Relaxed structures: amorphous SiO2/HfO2 with an oxide layer of 75% Cs and 25% Y

Each slab has the added oxide between SiO2 below and HfO2 above. Learned potentials melted, quenched and relaxed it. DFT then relaxed only its middle, for up to 12 steps.

A slab (Cs6Hf24O102Si24Y2), relaxed in r2SCAN:
158
Lattice="10.5 0 0 0 10.5 0 0 0 30" pbc="T T F"
O 8.869 8.301 5.25
O 10.175 5.834 5.371
O 0.759 0.532 5.507
O 6.502 7.397 5.497
O 6.655 10.052 5.5
O 6.299 2.237 5.636
O 0.396 3.266 5.553
O 8.28 4 5.651
O 0.887 8.255 5.812
Si 10.03 7.358 5.938
Si 7.415 8.677 5.894
Si 9.808 4.388 6.045
O 5.803 4.938 6.049
Si 6.811 3.659 6.243
Si 0.844 1.93 6.358
Si 6.358 0.833 6.481
Si 0.954 9.727 6.493
Si 6.037 6.415 6.692
O 2.39 1.992 6.921
O 4.859 0.7 7.197
O 2.43 9.941 7.161
O 4.779 7.23 7.334
O 7.738 0.859 7.38
O 9.678 7.114 7.501
O 7.6 8.695 7.536
O 10.159 9.803 7.515
Si 3.263 0.778 7.631
O 10.222 1.77 7.557
O 9.866 4.404 7.66
O 6.827 3.411 7.839
O 7.197 6.24 7.851
Si 9.21 0.554 8.027
Si 8.287 7.394 8.269
O 2.878 5.903 8.401
O 4.265 3.652 8.658
Si 3.914 7.117 8.677
Si 5.828 3.397 9.065
Si 0.056 4.536 9.089
O 1.534 3.805 9.187
Si 2.996 4.494 9.211
O 3.211 0.924 9.256
O 3.024 8.297 9.328
O 0.392 6.055 9.512
O 9.003 0.438 9.624
O 6.032 2.027 9.846
O 8.646 7.465 9.829
O 4.992 6.852 9.901
O 6.201 4.597 10.061
O 9.443 4.059 10.184
Si 10.115 7.121 10.474
O 0.665 8.314 10.595
O 3.571 4.823 10.755
Si 5.102 5.521 10.791
Si 2.289 8.357 10.813
Si 3.104 0.802 10.879
Si 8.852 0.28 11.263
O 2.549 9.868 11.343
Si 6 1.673 11.424
O 2.049 1.907 11.457
O 4.568 0.912 11.605
O 7.308 0.78 11.711
Si 9.512 4.587 11.728
O 9.878 6.197 11.822
O 9.923 1.386 11.894
O 2.71 7.278 11.912
O 9.03 9.362 11.906
O 0.381 3.812 12.248
O 5.703 5.642 12.27
Si 0.737 2.165 12.409
O 5.962 2.97 12.389
O 8.149 4.366 12.524
Y 2.209 5.324 12.937
Si 6.557 4.367 12.985
Cs 6.794 8.415 13.375
O 1.092 1.995 13.961
Cs 0.499 8.996 14.039
O 3.355 4.198 14.177
O 6.398 4.645 14.51
O 0.945 5.247 14.631
Hf 1.376 3.482 15.404
Cs 8.768 5.591 15.871
Y 4.838 3.985 15.966
Cs 8.435 0.826 16.071
O 9.516 8.425 16.14
Cs 3.155 0.216 16.55
O 10.38 3.044 16.57
O 2.886 3.117 16.602
Cs 2.922 7.111 16.654
O 6.203 2.662 16.755
Hf 9.828 8.312 18.042
O 5.168 6.896 18.127
O 0.79 6.993 18.112
O 0.793 9.83 18.082
O 4.679 4.432 18.207
O 5.117 9.671 18.241
O 8.097 6.947 18.252
O 1.274 4.535 18.408
O 8.076 9.589 18.355
O 8.209 4.03 18.486
Hf 6.305 3.105 18.726
Hf 10.155 3.239 18.652
Hf 2.921 3.341 18.753
Hf 6.5 8.184 18.769
O 4.338 1.915 18.941
O 1.465 2.021 19.106
O 9.549 1.469 19.288
Hf 1.061 0.183 19.807
O 6.668 1.475 19.759
Hf 4.813 0.22 19.871
Hf 8.224 5.726 19.941
Hf 4.691 5.866 19.883
Hf 1.109 6.025 19.879
O 2.954 6.835 19.912
Hf 8.218 0.197 19.997
O 9.809 6.931 20.183
O 6.486 6.895 20.328
O 2.928 10.016 20.288
O 3.097 4.307 20.445
O 6.351 4.355 20.36
O 10 4.36 20.369
O 9.938 9.617 20.448
O 6.456 9.514 20.459
O 1.194 0.304 22.067
O 4.697 0.299 22.067
O 8.202 0.303 22.071
O 4.7 5.549 22.076
O 1.198 5.554 22.079
O 8.205 5.552 22.075
O 1.201 3.027 22.275
O 4.697 3.023 22.265
O 8.202 3.026 22.27
O 1.202 8.274 22.267
O 4.702 8.272 22.261
O 8.206 8.274 22.265
Hf 2.952 9.389 22.547
Hf 2.95 4.141 22.562
Hf 6.45 4.14 22.556
Hf 9.952 4.143 22.563
Hf 6.454 9.39 22.55
Hf 9.953 9.393 22.553
Hf 1.199 1.551 23.657
Hf 4.698 1.552 23.652
Hf 8.2 1.554 23.657
Hf 1.202 6.808 23.662
Hf 4.703 6.806 23.657
Hf 8.204 6.806 23.657
O 2.947 0.258 24.018
O 6.449 0.259 24.023
O 9.95 0.261 24.028
O 2.952 5.513 24.033
O 6.455 5.51 24.028
O 9.951 5.513 24.037
O 2.951 2.7 24.09
O 6.446 2.7 24.08
O 9.949 2.703 24.089
O 2.955 7.955 24.08
O 6.453 7.952 24.078
O 9.953 7.957 24.085

A slab (Cs6Hf24O102Si24Y2), relaxed in r2SCAN:
158
Lattice="10.5 0 0 0 10.5 0 0 0 30" pbc="T T F"
O 4.819 0.511 5.178
O 2.461 5.691 5.342
O 5.513 8.206 5.33
O 1.726 8.403 5.445
O 7.354 10.024 5.446
O 10.147 10.12 5.418
O 2.208 0.648 5.506
O 3.628 3.132 5.532
O 5.112 5.533 5.519
O 7.657 6.452 5.483
O 10.402 6.494 5.712
Si 5.764 9.775 5.773
Si 3.611 1.467 5.855
Si 3.704 4.766 5.944
Si 6.106 6.777 5.922
Si 1.202 9.896 5.925
Si 1.471 6.856 5.979
Si 8.765 9.824 6.263
Si 8.962 6.721 6.454
O 8.879 8.307 6.859
O 5.441 9.821 7.38
O 8.666 0.412 7.452
O 3.866 1.414 7.455
O 6.324 6.992 7.527
O 1.096 9.805 7.529
O 8.414 3.063 7.6
O 3.632 4.993 7.565
O 1.766 6.825 7.588
O 8.94 5.704 7.733
Si 7.987 1.631 8.249
Si 5.03 0.634 8.272
O 6.371 1.542 8.322
Si 3.048 6.274 8.41
Si 8.961 4.293 8.53
Si 5.561 8.067 8.477
O 4.09 7.516 8.608
O 0.403 1.309 8.92
O 0.04 3.918 8.891
Si 0.884 10.251 9.08
O 4.675 0.03 9.663
Si 0.705 2.68 9.716
O 10.479 9.132 9.727
O 8.395 1.476 9.808
O 2.32 2.874 9.796
O 8.061 4.59 9.827
O 6.201 8.666 9.768
O 2.576 5.824 9.857
O 2.187 10.359 10.065
Si 5.503 9.732 11.009
Si 7.97 0.789 11.217
O 0.13 2.61 11.22
Si 3.046 3.019 11.245
O 4.575 3.551 11.189
O 8.286 6.953 11.181
O 6.383 0.583 11.339
Si 8.006 5.324 11.28
O 8.55 9.749 11.366
Si 2.571 5.791 11.489
Si 2.673 0.02 11.614
Y 0.205 8.494 11.729
O 4.067 9.667 11.824
O 6.549 5.169 11.898
O 2.959 1.591 12.003
O 2.234 4.253 11.99
O 4.112 6.024 11.97
O 1.532 6.83 12.082
Si 7.896 8.347 12.07
O 9.053 4.498 12.216
O 6.321 8.672 12.177
Si 5.057 4.686 12.311
O 8.484 1.793 12.378
Si 9.677 2.96 12.506
O 1.552 9.912 12.591
O 8.962 8.208 13.26
O 4.937 4.235 13.806
O 10.291 2.916 13.944
Cs 4.124 7.941 14.204
Cs 0.043 5.855 14.573
Cs 9.674 0.03 15.165
Cs 2.684 3.374 15.323
Cs 7.24 4.299 15.452
O 2.489 6.982 16.592
O 9.189 7.484 16.705
O 5.836 7.244 16.806
O 4.809 4.604 17.249
Cs 5.169 0.572 17.523
O 10.49 4.968 17.59
Hf 4.102 6.562 17.652
Hf 7.592 7.41 17.79
Y 0.607 7.119 17.877
O 9.142 9.942 18.541
O 7.31 5.587 18.663
O 1.245 9.3 18.728
O 1.739 2.067 18.831
O 9.744 2.326 18.836
O 7.046 2.527 18.754
O 3.928 8.355 18.809
Hf 5.724 4.09 18.942
O 2.076 5.638 18.879
O 6.753 8.93 18.863
Hf 0.583 3.913 19.073
Hf 0.146 0.535 19.229
O 4.69 5.747 19.578
O 9.028 7.408 19.614
O 4.398 2.86 19.72
O 3.933 0.04 20.336
Hf 8.273 2.478 20.279
Hf 2.444 9.038 20.321
Hf 8.255 9.38 20.292
O 9.475 4.283 20.375
Hf 5.315 8.903 20.357
Hf 2.926 1.931 20.477
Hf 8.126 5.816 20.511
Hf 2.992 5.89 20.606
O 9.268 0.631 20.75
O 6.646 0.024 20.907
O 1.423 0.345 20.908
O 1.848 3.888 20.878
O 6.88 4.058 20.896
O 1.451 7.34 20.906
O 6.82 7.517 21.011
O 3.966 7.66 21.154
O 2.716 2.16 22.584
O 7.969 2.161 22.602
O 2.712 5.659 22.584
O 7.964 5.664 22.602
O 2.717 9.173 22.585
O 7.973 9.17 22.603
O 0.186 2.16 22.789
O 5.443 2.163 22.795
O 0.184 5.66 22.785
O 5.438 5.664 22.788
O 0.189 9.162 22.79
O 5.444 9.165 22.794
Hf 1.304 0.412 23.071
Hf 6.558 0.414 23.088
Hf 1.3 3.91 23.068
Hf 6.554 3.913 23.084
Hf 1.299 7.411 23.067
Hf 6.553 7.414 23.085
Hf 3.963 2.162 24.175
Hf 9.221 2.158 24.185
Hf 3.962 5.662 24.173
Hf 9.218 5.659 24.184
Hf 3.966 9.165 24.173
Hf 9.223 9.161 24.185
O 2.673 0.417 24.546
O 2.669 3.914 24.541
O 2.67 7.415 24.536
O 5.113 0.412 24.607
O 7.927 0.413 24.564
O 10.37 0.41 24.605
O 5.109 3.915 24.602
O 7.923 3.912 24.558
O 10.366 3.909 24.603
O 5.108 7.413 24.604
O 7.923 7.413 24.559
O 10.366 7.407 24.6

A slab (Cs6Hf24O102Si24Y2), relaxed in r2SCAN:
158
Lattice="10.5 0 0 0 10.5 0 0 0 30" pbc="T T F"
O 3.032 5.545 5.13
O 3.666 2.724 5.207
O 1.016 7.548 5.165
O 8.821 7.913 5.432
O 10.329 9.98 5.356
O 4.324 0.111 5.592
O 6.169 8.656 5.555
O 1.853 0.997 5.738
O 6.963 6.157 5.795
Si 2.386 6.914 5.812
O 3.54 8.05 5.793
Si 10.304 8.427 5.834
O 9.912 2.078 5.852
Si 3.625 4.202 5.897
Si 3.38 1.358 6.059
Si 7.364 7.682 6.099
Si 4.714 9.126 6.136
Si 0.332 0.782 6.174
O 7.902 3.769 6.284
O 5.187 4.408 6.264
O 10.488 4.592 6.576
Si 6.7 4.818 6.641
Si 9.413 3.357 6.719
O 2.556 3.998 7.12
O 1.871 6.428 7.296
Si 1.29 4.928 7.532
O 10.494 8.426 7.464
O 3.558 1.579 7.666
O 7.48 7.823 7.698
O 4.841 9.188 7.738
O 0.295 0.471 7.777
O 9.469 2.91 8.28
O 6.757 5.049 8.253
Si 10.331 9.633 8.553
O 4.723 3.605 8.88
O 8.751 9.744 8.917
Si 4.131 2.112 9.071
O 0.803 4.614 9.055
Si 7.709 8.524 9.147
Si 4.912 9.681 9.231
O 5.109 0.809 9.493
Si 5.866 4.567 9.493
Si 10.233 3.471 9.612
O 6.367 9.22 9.781
O 0.659 9.447 9.911
O 3.704 9 10.027
O 5.187 5.835 10.232
O 3.18 2.254 10.336
O 8.221 7.593 10.36
O 0.514 2.392 10.506
O 6.646 3.717 10.574
O 9.153 4.147 10.61
Si 7.97 3.38 11.483
Si 0.621 9.495 11.544
O 7.974 1.8 11.607
Si 3.567 8.659 11.639
Y 6.303 0.442 11.722
Si 4.593 5.736 11.751
Si 3.582 2.704 11.88
O 3.715 4.372 11.922
O 3.631 7.032 11.905
Si 8.429 8.062 11.952
Si 0.645 2.049 12.136
O 10.027 8.419 12.065
O 2.039 8.956 12.079
O 0.361 0.434 12.183
O 4.904 1.994 12.381
Cs 0.775 5.639 12.352
O 7.544 9.284 12.427
O 4.666 9.506 12.38
O 2.208 2.307 12.638
O 7.754 4.165 12.883
O 5.738 5.869 12.873
O 8.243 6.732 12.856
O 10.257 2.936 13.068
Si 7.243 5.579 13.501
Cs 5.515 8.279 14.796
O 7.257 5.59 15.072
Cs 8.735 2.829 15.362
Cs 1.533 0.784 16.375
O 3.481 6.895 16.58
Cs 8.713 7.34 17.009
Y 1.847 5.527 17.102
O 10.422 4.584 17.41
O 10.358 9.54 17.812
Cs 6.215 4.002 17.857
O 3.167 4.159 17.907
O 5.994 8.691 17.985
O 3.119 9.43 17.958
Hf 4.217 7.812 18.123
O 8.706 2.547 18.965
O 1.747 6.308 19.193
Hf 9.801 4.12 19.265
O 8.413 5.548 19.412
O 4.646 6.108 19.361
O 4.871 0.703 19.495
O 1.342 0.912 19.498
Hf 10.246 9.829 19.647
O 8.222 10.484 19.629
Hf 6.373 9.73 19.729
Hf 3.039 4.679 19.791
Hf 2.988 10.198 19.792
O 1.244 3.772 19.919
O 4.38 8.663 20.235
O 9.762 7.983 20.387
O 1.583 8.925 20.498
O 6.828 8.055 20.735
O 6.608 2.885 20.776
Hf 8.293 1.769 20.862
O 3.459 3.145 20.968
Hf 8.332 6.653 21.026
Hf 1.143 7.063 21
Hf 1.169 2.104 21.142
Hf 5.054 6.957 21.144
Hf 4.995 1.879 21.172
O 9.83 3.044 21.204
O 10.137 0.574 21.504
O 3.058 6.056 21.514
O 6.516 0.389 21.57
O 3.083 0.652 21.608
O 6.552 5.71 21.621
O 10.149 5.773 21.571
O 1.331 1.724 23.219
O 4.839 1.726 23.214
O 8.341 1.72 23.223
O 1.328 6.972 23.22
O 4.837 6.971 23.216
O 8.333 6.971 23.219
O 1.332 4.447 23.408
O 4.835 4.45 23.409
O 8.332 4.443 23.408
O 1.336 9.7 23.411
O 4.84 9.701 23.399
O 8.342 9.696 23.411
Hf 3.089 0.319 23.697
Hf 6.593 0.319 23.698
Hf 10.089 0.319 23.708
Hf 3.082 5.567 23.701
Hf 6.586 5.568 23.703
Hf 10.081 5.566 23.701
Hf 1.334 2.983 24.8
Hf 4.836 2.984 24.798
Hf 8.334 2.982 24.804
Hf 1.333 8.233 24.8
Hf 4.836 8.236 24.793
Hf 8.335 8.231 24.801
O 3.09 1.695 25.165
O 6.586 1.695 25.167
O 10.089 1.694 25.18
O 3.083 4.136 25.228
O 6.584 4.136 25.232
O 10.083 4.135 25.229
O 3.084 6.947 25.165
O 6.586 6.946 25.171
O 10.083 6.942 25.171
O 3.089 9.386 25.222
O 6.584 9.387 25.223
O 10.086 9.384 25.236

A slab (Cs6Hf24O102Si24Y2), relaxed in r2SCAN:
158
Lattice="10.5 0 0 0 10.5 0 0 0 30" pbc="T T F"
O 9.397 2.346 5.113
O 0.727 4.237 5.146
O 8.346 4.826 5.12
Si 9.644 3.925 5.515
O 1.41 1.772 5.583
O 10.32 10.194 5.604
O 6.551 6.678 5.726
O 3.377 3.662 5.79
Si 10.37 1.303 5.899
Si 1.814 3.294 5.993
O 2.364 9.515 6.108
Si 7.235 5.285 6.236
O 4.699 8.564 6.332
O 6.019 4.172 6.381
Si 0.819 9.331 6.559
O 4.219 6.012 6.651
Si 5.361 7.169 6.718
Si 4.443 4.417 6.774
O 0.429 7.787 6.887
O 9.6 4.135 7.102
Si 3.451 9.07 7.236
O 9.992 1.498 7.48
O 1.483 3.366 7.591
O 7.773 5.666 7.746
O 2.749 7.837 8.074
O 0.869 9.965 8.059
Si 0.24 4.218 8.22
Si 1.226 7.245 8.235
O 5.928 7.349 8.246
O 4.053 10.207 8.239
O 4.112 3.984 8.299
O 0.948 5.666 8.332
Si 10.428 0.563 8.734
Si 7.159 6.531 8.96
O 9.04 0.015 9.387
O 6.353 0.414 9.53
Si 4.721 0.357 9.568
O 10.225 3.69 9.626
O 8.21 7.592 9.622
O 4.162 1.844 9.698
O 0.691 7.777 9.651
O 0.818 1.316 9.821
Si 3.716 3.378 9.75
O 6.815 5.513 10.175
Si 7.762 0.325 10.346
O 2.196 3.444 10.362
Si 0.736 2.767 10.521
O 4.547 4.215 10.828
O 4.256 10.069 10.917
O 8.06 1.648 11.225
Si 8.346 8.072 11.176
Si 0.843 8.21 11.175
O 7.567 9.5 11.32
O 1.633 9.614 11.331
Si 7.321 5.338 11.724
O 9.832 8.418 11.702
O 0.002 2.618 11.937
O 8.453 4.21 11.891
Si 3.048 10.052 12.01
O 7.796 6.869 12.125
O 1.576 7.121 12.101
Si 8.881 2.667 12.305
Si 4.565 4.63 12.384
O 3.879 6.086 12.557
O 2.809 1.012 12.666
O 6.131 4.91 12.728
O 3.408 8.781 13.016
Si 2.849 7.2 13.132
O 4.025 3.409 13.276
Cs 6.381 0.434 13.696
O 8.616 2.182 13.771
Si 3.098 2.161 13.938
O 1.781 2.89 14.495
Cs 0.407 10.448 14.474
O 2.485 6.848 14.627
O 3.964 1.274 14.921
Y 1.402 5.051 15.428
O 10.267 6.245 15.958
Cs 4.158 8.893 16.186
Cs 7.478 7.081 16.515
Cs 9.518 2.263 16.862
Cs 5.282 2.507 16.943
O 2.175 4.907 17.322
O 9.226 9.309 17.346
Y 0.339 7.846 17.373
O 1.888 9.385 17.369
O 0.295 0.834 19.106
O 3.946 0.796 19.143
O 7.276 0.782 19.116
O 7.398 3.558 19.112
O 0.121 6.249 19.099
O 7.162 8.752 19.122
O 3.978 3.559 19.161
O 0.259 3.656 19.151
O 4.004 6.027 19.248
O 7.345 6.02 19.226
O 3.98 8.793 19.151
Hf 2.202 4.727 19.306
Hf 9.02 9.903 19.312
Hf 2.13 9.953 19.318
O 0.343 8.846 19.356
Hf 5.639 4.731 19.709
Hf 9.099 4.75 19.672
Hf 5.59 9.954 19.682
Hf 0.361 2.108 20.659
Hf 3.823 2.12 20.696
Hf 7.402 2.091 20.702
Hf 3.838 7.4 20.718
Hf 7.318 7.419 20.735
O 2.11 3.24 20.785
Hf 0.358 7.409 20.779
O 2.154 8.524 20.877
O 9.014 8.503 20.869
O 5.647 3.239 21.023
O 9.094 3.269 21.023
O 9.061 0.735 21.104
O 2.104 0.75 21.104
O 2.052 5.992 21.059
O 5.586 8.522 21.113
O 5.623 0.746 21.209
O 5.639 5.989 21.241
O 9.104 5.995 21.233
O 0.342 1.884 22.846
O 3.849 1.88 22.844
O 7.349 1.882 22.845
O 0.341 7.136 22.859
O 3.848 7.132 22.856
O 7.349 7.134 22.858
O 3.851 4.607 23.048
O 7.352 4.607 23.05
O 0.349 9.856 23.045
O 3.85 9.854 23.042
O 7.351 9.854 23.045
O 0.351 4.609 23.052
Hf 2.1 0.47 23.327
Hf 5.602 0.469 23.328
Hf 9.099 0.472 23.33
Hf 2.1 5.722 23.341
Hf 5.602 5.721 23.341
Hf 9.1 5.725 23.345
Hf 0.35 3.133 24.433
Hf 3.851 3.131 24.43
Hf 7.351 3.131 24.433
Hf 0.349 8.389 24.44
Hf 3.85 8.387 24.437
Hf 7.35 8.387 24.439
O 2.099 1.839 24.798
O 5.6 1.838 24.799
O 9.098 1.839 24.805
O 2.097 7.093 24.812
O 5.599 7.092 24.813
O 9.097 7.093 24.82
O 2.104 4.279 24.864
O 5.601 4.278 24.863
O 9.102 4.28 24.865
O 2.101 9.534 24.858
O 5.599 9.534 24.859
O 9.1 9.536 24.861

A slab (Cs6Hf24O102Si24Y2), relaxed in r2SCAN:
158
Lattice="10.5 0 0 0 10.5 0 0 0 30" pbc="T T F"
O 9.19 0.723 5.102
O 6.332 1.3 5.082
O 3.861 0.31 5.245
O 1.359 10.039 5.328
O 3.289 8.157 5.509
O 3.444 5.372 5.661
Si 7.74 1.018 5.856
Si 4.929 1.329 5.935
Si 2.856 9.693 5.891
Si 10.483 0.13 5.973
O 4.402 2.863 6.016
Si 3.821 6.833 6.288
O 5.456 6.79 6.305
Si 3.469 4.04 6.611
O 7.414 4.981 6.575
O 7.447 10.14 6.638
O 1.947 3.514 6.661
O 8.003 7.577 6.671
O 0.426 1.409 6.844
O 7.867 2.301 6.843
O 9.841 3.925 6.809
O 9.927 9.384 6.847
Si 6.879 6.454 7
Si 0.567 2.962 7.235
Si 8.284 3.799 7.27
Si 8.409 9.022 7.276
O 5.157 0.792 7.469
O 3.045 9.826 7.521
O 3.082 6.84 7.766
O 3.98 4.497 8.116
O 5.314 8.679 8.289
Si 4.472 10.071 8.295
O 6.716 6.516 8.619
O 0.556 2.949 8.853
O 8.104 3.951 8.862
Si 3.418 5.765 8.947
O 8.279 9.181 8.868
Si 5.682 7.505 9.382
O 2.266 5.054 9.796
O 4.18 10.435 9.841
Si 0.954 4.126 9.915
O 4.454 6.581 9.902
O 10.358 5.311 10.031
O 10.45 0.701 10.117
O 3.711 2.595 10.207
O 7.986 1.785 10.434
Si 7.748 3.433 10.398
Si 8.037 8.645 10.379
O 6.475 8.223 10.602
O 6.146 3.646 10.718
O 8.873 7.327 10.727
Si 3.731 1.089 10.86
Si 9.082 0.794 11.036
Si 10.235 6.553 11.067
O 1.034 3.109 11.204
O 0.994 7.573 11.231
Si 0.846 1.471 11.254
Si 4.781 3.113 11.393
O 8.41 9.87 11.378
O 2.259 0.758 11.488
O 8.605 4.045 11.575
O 4.866 1.519 11.966
O 10.038 1.388 12.329
O 4.156 4.099 12.46
O 10.389 6.028 12.637
O 2.595 6.124 12.753
Si 1.315 7.101 12.833
Y 10.191 3.804 13.166
Si 3.085 4.782 13.619
Cs 6.571 5.721 13.613
O 1.758 3.869 13.82
O 1.17 8.089 14.013
O 8.964 3.649 14.78
O 3.926 5.193 14.877
Cs 7.2 0.317 15.264
Cs 3.947 8.254 15.589
Si 8.367 4.075 16.241
O 7.801 5.595 16.206
O 7.115 3.056 16.511
Cs 10.25 7.446 16.573
Cs 0.757 1.263 16.66
O 6.703 8.498 17.068
O 9.56 3.951 17.337
O 2.505 9.593 17.433
Cs 2.522 4.615 17.578
O 5.946 0.654 17.731
Y 6.735 6.329 18.01
Hf 6.211 2.555 18.236
O 5.425 4.467 18.567
Hf 6.313 9.453 18.767
O 5.072 7.481 18.855
O 0.724 2.653 19.198
O 8.158 10.418 19.242
O 0.587 0.01 19.252
O 7.877 2.562 19.282
O 7.973 7.91 19.333
Hf 2.374 9.465 19.302
O 4.463 2.319 19.365
Hf 9.598 3.872 19.406
O 0.91 7.957 19.363
O 8.146 5.336 19.56
O 4.415 9.707 19.796
Hf 9.631 9.243 19.911
O 0.346 5.285 19.992
Hf 4.602 4.162 20.535
O 3.172 5.779 20.49
Hf 0.824 1.505 20.786
Hf 4.566 7.405 20.765
O 2.499 0.419 20.862
Hf 7.95 1.331 20.907
O 5.874 5.758 20.947
Hf 1.268 6.684 20.898
O 6.276 0.37 20.962
Hf 4.405 1.105 20.954
Hf 7.753 6.713 20.961
O 9.669 0.207 21.314
O 9.628 2.866 21.3
O 2.717 8.196 21.308
O 3.009 2.985 21.383
O 6.035 2.954 21.39
O 9.698 7.78 21.369
O 6.342 8.192 21.389
O 0.982 1.679 23.005
O 4.478 1.68 23.006
O 7.981 1.679 23.006
O 0.982 6.93 23.009
O 4.479 6.929 23.01
O 7.978 6.931 23.01
O 0.979 4.201 23.198
O 4.48 4.202 23.202
O 7.98 4.202 23.2
O 0.979 9.451 23.2
O 4.482 9.454 23.199
O 7.979 9.451 23.203
Hf 2.729 3.083 23.49
Hf 6.229 3.084 23.491
Hf 9.729 3.083 23.49
Hf 2.73 8.334 23.493
Hf 6.228 8.332 23.496
Hf 9.729 8.333 23.494
Hf 0.98 0.418 24.586
Hf 4.481 0.418 24.588
Hf 7.98 0.417 24.589
Hf 0.98 5.667 24.588
Hf 4.479 5.668 24.591
Hf 7.98 5.667 24.589
O 2.728 1.707 24.963
O 6.23 1.702 24.958
O 9.729 1.703 24.959
O 2.727 4.516 25.017
O 6.231 4.512 25.02
O 9.73 4.514 25.017
O 2.729 6.958 24.966
O 6.227 6.953 24.965
O 9.73 6.954 24.963
O 2.731 9.768 25.016
O 6.229 9.761 25.024
O 9.73 9.764 25.021

A slab (Cs6Hf24O102Si24Y2), relaxed in r2SCAN:
158
Lattice="10.5 0 0 0 10.5 0 0 0 30" pbc="T T F"
O 3.067 4.83 5.159
O 4.667 7.1 5.227
O 5.625 4.54 5.279
O 2.52 8.545 5.354
O 5.421 1.825 5.54
O 1.335 2.779 5.568
O 0.708 10.421 5.611
Si 4.436 5.567 5.673
O 0.04 7.7 5.689
O 4.965 9.688 5.671
O 9.241 5.176 5.799
O 7.597 3.036 6.038
Si 4.02 8.399 5.963
O 3.071 0.876 6.06
Si 5.995 3.208 6.144
Si 1.106 8.886 6.071
Si 1.522 1.25 6.174
Si 2.011 4.146 6.201
Si 4.64 0.647 6.305
Si 10.241 6.297 6.467
O 1.077 5.396 6.655
Si 8.636 4.002 6.769
O 4.352 5.691 7.294
O 9.753 3.099 7.51
O 2.792 3.655 7.554
O 3.855 8.33 7.593
O 1.115 1.322 7.719
O 5.402 3.393 7.668
O 1.316 8.785 7.698
O 5.012 0.699 7.889
O 7.817 4.798 7.925
O 9.558 6.74 7.886
Si 4.153 4.334 8.153
Si 10.461 2.067 8.527
Si 2.661 8.774 8.615
Si 8.626 5.834 8.854
O 9.548 0.919 9.239
O 3.057 10.199 9.263
Si 4.491 0.441 9.391
O 7.499 6.697 9.614
O 0.59 2.94 9.742
O 4.035 4.674 9.707
O 9.541 5.101 9.934
O 2.567 7.789 9.895
O 5.648 10.077 10.124
O 4.15 1.779 10.261
Si 9.504 0.341 10.774
O 10.353 9.489 10.989
O 7.967 0.077 11.141
Si 7.055 6.615 11.16
Si 4.276 5.072 11.258
Si 0.494 2.824 11.351
O 5.736 5.742 11.416
Si 6.626 9.744 11.376
Si 9.698 5.507 11.491
Si 2.898 7.785 11.496
O 10.427 6.902 11.64
O 6.913 8.153 11.591
O 10.025 1.576 11.723
Si 3.553 2.2 11.722
O 3.243 6.202 11.785
O 1.986 2.538 11.853
O 4.098 8.807 11.917
O 8.166 5.777 12.038
O 4.268 3.648 12.071
O 10.424 4.178 12.095
Si 0.109 8.437 12.267
O 1.737 8.362 12.438
O 3.787 0.967 12.745
O 6.009 10.238 12.791
Si 4.402 9.964 13.069
O 9.832 8.787 13.563
Cs 6.898 3.482 13.852
O 4.099 9.456 14.526
Cs 7.494 7.664 14.61
O 3.846 5.515 15.403
O 8.266 5.281 15.774
Y 3.972 7.547 15.799
Cs 0.695 4.986 15.981
Cs 1.274 0.082 16.174
O 6.044 3.401 16.738
Cs 5.899 0.223 16.77
O 5.731 7.702 17.026
Y 4.1 4.31 17.117
O 2.447 7.782 17.131
O 2.493 2.853 17.308
Hf 7.69 4.308 17.303
O 9.168 2.948 17.363
Cs 9.232 7.938 17.888
O 7.307 5.837 18.738
O 4.063 5.948 18.837
O 1.046 9.28 18.787
O 0.801 6.276 18.979
Hf 5.732 7.289 18.962
O 4.157 0.919 19.119
O 7.581 0.916 19.128
O 0.608 1.383 19.088
Hf 2.253 7.715 19.132
Hf 2.497 2.245 19.191
Hf 9.244 2.216 19.237
O 4.32 3.408 19.211
O 7.436 3.394 19.31
O 4.192 8.563 19.436
O 6.847 8.732 19.685
Hf 5.857 2.22 19.792
O 9.635 3.876 20.25
O 2.126 3.849 20.345
Hf 0.618 10.212 20.527
Hf 4.047 4.91 20.637
Hf 7.601 4.984 20.648
Hf 0.57 5.25 20.63
O 9.474 9.096 20.55
Hf 3.903 10.108 20.694
Hf 7.809 10.091 20.696
O 2.224 8.987 20.946
O 5.824 6.229 20.97
O 2.404 1.04 21.051
O 9.344 1.109 21.098
O 9.236 6.182 21.148
O 2.449 6.274 21.097
O 5.816 0.716 21.153
O 5.823 3.656 21.165
O 0.593 5.082 22.77
O 4.09 5.08 22.771
O 7.59 5.081 22.769
O 0.592 10.332 22.768
O 4.09 10.331 22.769
O 7.592 10.332 22.767
O 0.593 2.359 22.963
O 4.092 2.358 22.963
O 7.591 2.358 22.962
O 0.592 7.609 22.963
O 4.092 7.607 22.966
O 7.593 7.608 22.962
Hf 2.341 1.246 23.253
Hf 5.841 1.245 23.252
Hf 9.342 1.246 23.251
Hf 2.341 6.494 23.255
Hf 5.841 6.494 23.254
Hf 9.342 6.495 23.254
Hf 0.593 3.83 24.352
Hf 4.092 3.83 24.354
Hf 7.592 3.83 24.353
Hf 0.592 9.082 24.353
Hf 4.093 9.081 24.354
Hf 7.593 9.081 24.35
O 2.339 5.125 24.729
O 5.841 5.126 24.729
O 9.341 5.124 24.726
O 2.34 10.376 24.727
O 5.842 10.376 24.726
O 9.34 10.375 24.724
O 2.343 2.683 24.777
O 5.842 2.685 24.777
O 9.341 2.683 24.776
O 2.342 7.934 24.779
O 5.843 7.936 24.776
O 9.342 7.934 24.778
